Relaxed structures: I41/amd Mg2NF(101) on I-42d CuGaSe2(110)

4 cells of Mg2NF(101) on 2 of CuGaSe2(110), with [010] along [1-10]; the film is strained by +2.1% and −4.8% in the plane and +1.9% along its normal. The learned potential PET-MAD placed the film on the substrate, for up to three pairs of terminations. DFT then relaxed up to 6 Å on each side of the interface, with the rest of the substrate held and the rest of the film rigid, and the same atoms of each slab alone.

The interface (24 Cu, 40 F, 24 Ga, 80 Mg, 40 N and 48 Se atoms), relaxed in r2SCAN+rVV10:
256
Lattice="4.6083 6.4309 0 -8.9742 6.4309 0 0 0 56" pbc="T T F"
Se -3.401 2.473 6.907
Se -5.584 8.904 6.907
Se -7.938 5.701 7.249
Se -1.146 5.7 7.249
Ga -5.898 6.819 7.827
Ga 0.893 6.819 7.827
Cu -1.494 3.41 7.853
Cu -3.676 9.841 7.853
Cu -6.474 9.459 9.049
Cu 0.317 9.459 9.049
Ga -2.25 6.434 9.246
Ga 4.541 6.435 9.246
Se 0.098 2.423 9.262
Se -4.485 5.522 9.257
Se 2.306 5.522 9.257
Se -2.085 8.853 9.262
Ga -1.067 3.226 11.217
Se -7.863 5.647 11.237
Se -1.071 5.647 11.237
Cu -5.586 6.423 11.202
Cu 1.205 6.423 11.202
Se -5.537 8.832 11.193
Se 1.254 8.832 11.193
Ga -3.25 9.657 11.217
Cu 0 0 13.196
Se 0.021 2.399 13.211
Ga -4.487 3.215 13.196
Ga 2.304 3.215 13.196
Se -4.448 5.639 13.18
Se 2.343 5.639 13.18
Cu -2.183 6.431 13.196
Se -2.161 8.83 13.211
Se -3.356 2.424 15.189
Cu -1.091 3.215 15.174
Se -1.07 5.615 15.158
Ga -5.579 6.431 15.174
Ga 1.213 6.431 15.174
Se -5.539 8.855 15.189
Cu -3.274 9.646 15.174
Se -3.253 12.045 15.158
Se 0.039 2.424 17.136
Se -2.144 8.855 17.136
Ga 0 0 17.151
Cu -4.487 3.215 17.151
Cu 2.304 3.215 17.151
Se -4.466 5.615 17.167
Se 2.326 5.615 17.167
Ga -2.183 6.431 17.151
Ga -1.091 3.215 19.129
Se -7.843 5.639 19.145
Se -1.052 5.639 19.145
Cu -5.579 6.431 19.129
Cu 1.213 6.431 19.129
Se -5.557 8.83 19.114
Se 1.234 8.83 19.114
Ga -3.274 9.646 19.129
Cu 0 0 21.107
Se 0.021 2.399 21.123
Ga -4.487 3.215 21.107
Ga 2.304 3.215 21.107
Se -4.448 5.639 21.092
Se 2.343 5.639 21.092
Cu -2.183 6.431 21.107
Se -2.161 8.83 21.123
Se -3.356 2.424 23.101
Cu -1.091 3.215 23.085
Se -1.07 5.615 23.07
Ga -5.579 6.431 23.085
Ga 1.213 6.431 23.085
Se -5.539 8.855 23.101
Cu -3.274 9.646 23.085
Se -3.253 12.045 23.07
Se -2.049 8.864 24.945
Se 0.035 2.372 25.012
Se 2.315 5.546 25.031
Cu -4.411 3.257 25.125
Se -4.425 5.654 25.064
Ga -2.146 6.451 25.081
Cu -6.673 9.572 25.116
Ga -4.373 12.805 25.093
Ga -3.273 9.676 26.825
Ga -1.138 3.228 26.927
Cu 1.105 6.447 26.864
Cu -5.584 6.59 26.914
Se -7.764 5.647 27.041
Se -1.119 5.615 27.139
Se 1.182 8.794 27.119
Se -5.528 8.969 27.161
Se 2.872 6.279 28.651
Se -2.424 8.295 28.673
Se 0.489 2.966 28.78
Se -4.77 5.178 28.783
Ga 2.721 3.995 29.161
Ga -0.295 9.264 29.165
Cu -2.561 5.87 29.365
Cu 0.315 0.754 29.55
Mg -0.737 4.255 30.635
Mg -6.356 5.91 30.621
Mg 1.638 7.439 30.587
Mg -4.007 9.073 30.596
F -1.909 2.656 30.746
F 0.424 5.877 30.709
F -5.207 7.535 30.736
F -2.921 10.721 30.704
N -0.025 8.717 31.038
N -5.747 10.228 31.05
Mg -3.674 4.04 31.433
N -2.271 5.45 31.368
N -7.96 6.976 31.426
Mg -1.348 7.208 31.406
Mg -4.75 11.976 31.428
Mg -7.067 8.75 31.485
Mg 1.656 4.974 32.099
Mg -3.914 6.59 32.108
Mg -1.64 9.834 32.084
Mg -0.61 1.734 32.158
N 0.258 3.561 32.406
N -5.365 5.185 32.403
N 2.533 6.769 32.406
N -3.063 8.426 32.387
Mg -1.335 4.747 33.223
Mg -6.987 6.298 33.225
Mg 1.02 7.923 33.289
Mg -4.63 9.488 33.296
F -2.912 3.385 33.362
F -0.574 6.702 33.353
F -6.211 8.251 33.374
F -4.001 11.387 33.363
F 2.411 4.453 34.181
F -3.267 6.117 34.229
F -0.904 9.282 34.169
F 0.019 1.3 34.252
Mg 0.737 3.232 34.427
Mg -4.89 4.836 34.418
Mg 3.054 6.415 34.432
Mg -2.555 8.04 34.422
N -0.859 4.388 35.285
N -6.508 5.979 35.285
N 1.457 7.585 35.308
N -4.178 9.184 35.306
Mg -2.335 3.007 35.473
Mg -0.037 6.226 35.485
Mg -5.677 7.821 35.474
Mg -3.376 11.04 35.484
Mg -2.497 5.55 36.126
Mg -8.137 7.158 36.126
Mg -0.193 8.765 36.126
Mg -5.832 10.373 36.126
N 1.662 2.568 36.293
N -3.977 4.176 36.293
N 3.967 5.783 36.293
N -1.673 7.391 36.293
Mg 0.07 3.71 37.108
Mg -5.569 5.317 37.108
Mg 2.374 6.925 37.108
Mg -3.265 8.533 37.108
F -1.468 2.377 37.306
F 0.837 5.593 37.306
F -4.803 7.201 37.306
F -2.498 10.416 37.306
F -2.045 5.225 38.19
F -7.684 6.832 38.19
F 0.259 8.44 38.19
F -5.38 10.048 38.19
Mg -3.581 3.893 38.385
Mg -1.277 7.108 38.385
Mg -6.916 8.716 38.385
Mg -4.612 11.931 38.385
N 0.465 3.426 39.2
N -5.174 5.034 39.2
N 2.769 6.641 39.2
N -2.87 8.249 39.2
Mg -1.014 2.053 39.368
Mg 1.29 5.268 39.368
Mg -4.349 6.876 39.368
Mg -2.045 10.091 39.368
Mg -1.173 4.601 40.038
Mg -6.812 6.208 40.038
Mg 1.131 7.816 40.038
Mg -4.508 9.424 40.038
N -2.652 3.226 40.205
N -0.348 6.442 40.205
N -5.987 8.049 40.205
N -3.683 11.265 40.205
Mg 1.395 2.76 41.019
Mg -4.245 4.368 41.019
Mg 3.699 5.976 41.019
Mg -1.94 7.583 41.019
F -0.143 1.428 41.218
F 2.161 4.644 41.218
F -3.478 6.251 41.218
F -1.174 9.467 41.218
F -0.72 4.275 42.102
F -6.359 5.883 42.102
F 1.584 7.491 42.102
F -4.055 9.098 42.102
Mg -2.256 2.943 42.297
Mg 0.048 6.159 42.297
Mg -5.591 7.766 42.297
Mg -3.287 10.982 42.297
N -3.849 4.084 43.112
N -1.545 7.3 43.112
N -7.184 8.907 43.112
N -4.88 12.123 43.112
Mg 0.311 1.103 43.279
Mg 2.615 4.319 43.279
Mg -3.024 5.926 43.279
Mg -0.72 9.142 43.279
Mg 0.151 3.651 43.931
Mg -5.488 5.259 43.931
Mg 2.455 6.867 43.931
Mg -3.184 8.474 43.931
N -1.332 2.28 44.109
N 0.972 5.495 44.109
N -4.667 7.103 44.109
N -2.363 10.319 44.109
Mg -2.924 3.421 44.964
Mg -0.62 6.636 44.964
Mg -6.259 8.244 44.964
Mg -3.955 11.459 44.964
F -2.149 5.298 45.146
F -7.788 6.906 45.146
F 0.155 8.514 45.146
F -5.484 10.122 45.146
F 0.7 3.257 45.94
F -4.94 4.865 45.94
F 3.004 6.473 45.94
F -2.635 8.081 45.94
Mg -0.87 1.949 46.148
Mg 1.434 5.164 46.148
Mg -4.205 6.772 46.148
Mg -1.901 9.987 46.148
N -2.463 3.09 47.082
N -0.159 6.305 47.082
N -5.798 7.913 47.082
N -3.494 11.128 47.082
Mg -1.652 4.943 47.338
Mg -7.292 6.551 47.338
Mg 0.652 8.158 47.338
Mg -4.987 9.766 47.338
Mg 1.485 2.696 47.857
Mg -4.154 4.303 47.857
Mg 3.789 5.911 47.857
Mg -1.85 7.519 47.857
N 0.056 1.285 47.956
N 2.36 4.501 47.956
N -3.279 6.109 47.956
N -0.975 9.324 47.956
Mg -1.434 2.353 48.741
Mg 0.87 5.568 48.741
Mg -4.769 7.176 48.741
Mg -2.465 10.391 48.741
F -0.566 4.163 49.122
F -6.205 5.771 49.122
F 1.739 7.379 49.122
F -3.901 8.987 49.122

The strained slab of I41/amd Mg2NF(101) alone (40 F, 80 Mg and 40 N atoms), relaxed in r2SCAN+rVV10:
160
Lattice="4.6083 6.4309 0 -8.9742 6.4309 0 0 0 32" pbc="T T F"
F -1.584 2.461 6.545
F 0.722 5.675 6.546
F -4.918 7.283 6.545
F -2.615 10.499 6.545
Mg -0.73 4.281 6.957
Mg -6.369 5.889 6.956
Mg 1.575 7.498 6.957
Mg -4.064 9.105 6.956
N -2.228 5.356 7.725
N -7.867 6.963 7.725
N 0.076 8.571 7.725
N -5.563 10.179 7.724
Mg -3.662 3.95 7.847
Mg -1.358 7.166 7.847
Mg -6.998 8.774 7.846
Mg -4.694 11.989 7.846
Mg -0.522 1.7 8.359
Mg 1.781 4.916 8.354
Mg -3.858 6.524 8.354
Mg -1.554 9.739 8.356
N 0.288 3.553 8.621
N -5.351 5.16 8.62
N 2.592 6.768 8.62
N -3.047 8.376 8.62
Mg -1.31 4.699 9.551
Mg -6.949 6.305 9.551
Mg 0.994 7.913 9.551
Mg -4.645 9.521 9.551
F -2.887 3.395 9.753
F -0.583 6.611 9.753
F -6.222 8.218 9.753
F -3.918 11.433 9.753
F -0.002 1.328 10.536
F 2.304 4.542 10.536
F -3.336 6.15 10.536
F -1.032 9.366 10.536
Mg 0.755 3.22 10.732
Mg -4.884 4.826 10.732
Mg 3.058 6.434 10.732
Mg -2.581 8.042 10.732
N -0.84 4.362 11.585
N -6.479 5.969 11.585
N 1.464 7.577 11.585
N -4.175 9.185 11.585
Mg -2.327 2.994 11.773
Mg -0.023 6.21 11.773
Mg -5.662 7.817 11.773
Mg -3.358 11.033 11.773
Mg -2.487 5.542 12.423
Mg -8.126 7.15 12.423
Mg -0.183 8.758 12.423
Mg -5.822 10.366 12.423
N 1.673 2.56 12.59
N -3.966 4.168 12.59
N 3.977 5.776 12.59
N -1.662 7.384 12.59
Mg 0.081 3.702 13.405
Mg -5.559 5.31 13.405
Mg 2.385 6.917 13.405
Mg -3.254 8.525 13.405
F -1.457 2.37 13.603
F 0.847 5.585 13.603
F -4.792 7.193 13.603
F -2.488 10.409 13.603
F -2.034 5.217 14.487
F -7.673 6.825 14.487
F 0.27 8.432 14.487
F -5.369 10.04 14.487
Mg -3.571 3.885 14.682
Mg -1.266 7.101 14.682
Mg -6.906 8.708 14.682
Mg -4.601 11.924 14.682
N 0.476 3.418 15.497
N -5.163 5.026 15.497
N 2.78 6.634 15.497
N -2.859 8.242 15.497
Mg -1.003 2.045 15.664
Mg 1.301 5.261 15.664
Mg -4.338 6.868 15.664
Mg -2.034 10.084 15.664
Mg -1.162 4.593 16.335
Mg -6.801 6.201 16.335
Mg 1.142 7.808 16.335
Mg -4.497 9.416 16.335
N -2.641 3.219 16.502
N -0.337 6.434 16.502
N -5.976 8.042 16.502
N -3.672 11.257 16.502
Mg 1.405 2.752 17.316
Mg -4.234 4.36 17.316
Mg 3.71 5.968 17.316
Mg -1.93 7.576 17.316
F -0.132 1.421 17.515
F 2.172 4.636 17.515
F -3.467 6.244 17.515
F -1.163 9.459 17.515
F -0.709 4.268 18.398
F -6.349 5.875 18.398
F 1.595 7.483 18.398
F -4.044 9.091 18.398
Mg -2.246 2.936 18.594
Mg 0.059 6.151 18.594
Mg -5.581 7.759 18.594
Mg -3.277 10.974 18.594
N -3.838 4.077 19.409
N -1.534 7.292 19.409
N -7.173 8.9 19.409
N -4.869 12.115 19.409
Mg 0.322 1.096 19.576
Mg 2.626 4.311 19.576
Mg -3.013 5.919 19.576
Mg -0.709 9.134 19.576
Mg 0.162 3.644 20.227
Mg -5.477 5.251 20.227
Mg 2.466 6.859 20.227
Mg -3.173 8.467 20.227
N -1.322 2.272 20.406
N 0.982 5.488 20.406
N -4.657 7.096 20.406
N -2.353 10.311 20.406
Mg -2.913 3.413 21.261
Mg -0.609 6.628 21.261
Mg -6.248 8.236 21.261
Mg -3.944 11.452 21.261
F -2.138 5.291 21.443
F -7.777 6.899 21.443
F 0.166 8.506 21.443
F -5.473 10.114 21.443
F 0.71 3.25 22.237
F -4.929 4.858 22.237
F 3.014 6.465 22.237
F -2.625 8.073 22.237
Mg -0.86 1.941 22.445
Mg 1.444 5.157 22.445
Mg -4.195 6.764 22.445
Mg -1.891 9.98 22.445
N -2.452 3.082 23.379
N -0.148 6.297 23.379
N -5.787 7.905 23.379
N -3.483 11.12 23.379
Mg -1.642 4.935 23.635
Mg -7.281 6.543 23.635
Mg 0.662 8.151 23.635
Mg -4.977 9.758 23.635
Mg 1.496 2.688 24.154
Mg -4.143 4.296 24.154
Mg 3.8 5.903 24.154
Mg -1.839 7.511 24.154
N 0.067 1.278 24.253
N 2.371 4.493 24.253
N -3.268 6.101 24.253
N -0.964 9.316 24.253
Mg -1.424 2.345 25.038
Mg 0.881 5.56 25.038
Mg -4.759 7.168 25.038
Mg -2.454 10.384 25.038
F -0.555 4.156 25.419
F -6.194 5.764 25.419
F 1.749 7.371 25.419
F -3.89 8.979 25.419
